Relaxed crystal structures

TaCo (C2), relaxed in r2SCAN:
{"group": "C2", "cell": {"a": 8.568, "b": 4.949, "c": 17.495, "beta": 99.27}, "sites": [["Ta", "2a", 0, 0, 0], ["Ta", "4c", 0.0551, 0.4936, 0.6657], ["Ta", "4c", 0.0835, 0.0015, 0.2487], ["Ta", "4c", 0.1065, 0.4977, 0.8226], ["Ta", "4c", 0.1607, 0.5, 0.981], ["Ta", "4c", 0.1663, 0.0469, 0.5001], ["Ta", "4c", 0.2494, 0.0015, 0.7495], ["Co", "2b", 0, 0.6046, 0.5], ["Co", "4c", 0.0394, 0.9968, 0.6189], ["Co", "4c", 0.1252, 0.7424, 0.1182], ["Co", "4c", 0.1258, 0.2543, 0.1182], ["Co", "4c", 0.1313, 0.9976, 0.8823], ["Co", "4c", 0.2043, 0.7524, 0.38], ["Co", "4c", 0.2155, 0.2519, 0.3802]]}

TaCo (Cmcm), relaxed in r2SCAN:
{"group": "Cmcm", "cell": {"a": 2.977, "b": 9.493, "c": 4.021}, "sites": [["Ta", "4c", 0, 0.3572, 0.25], ["Co", "4c", 0, 0.088, 0.25]]}

TaCo (Pnma), relaxed in r2SCAN:
{"group": "Pnma", "cell": {"a": 5.403, "b": 4.128, "c": 5.1}, "sites": [["Ta", "4c", 0.1627, 0.25, 0.1316], ["Co", "4c", 0.06, 0.25, 0.6478]]}

PaCo (Cmcm), relaxed in r2SCAN:
{"group": "Cmcm", "cell": {"a": 3.571, "b": 10.673, "c": 3.84}, "sites": [["Pa", "4c", 0, 0.3643, 0.25], ["Co", "4c", 0, 0.0948, 0.25]]}
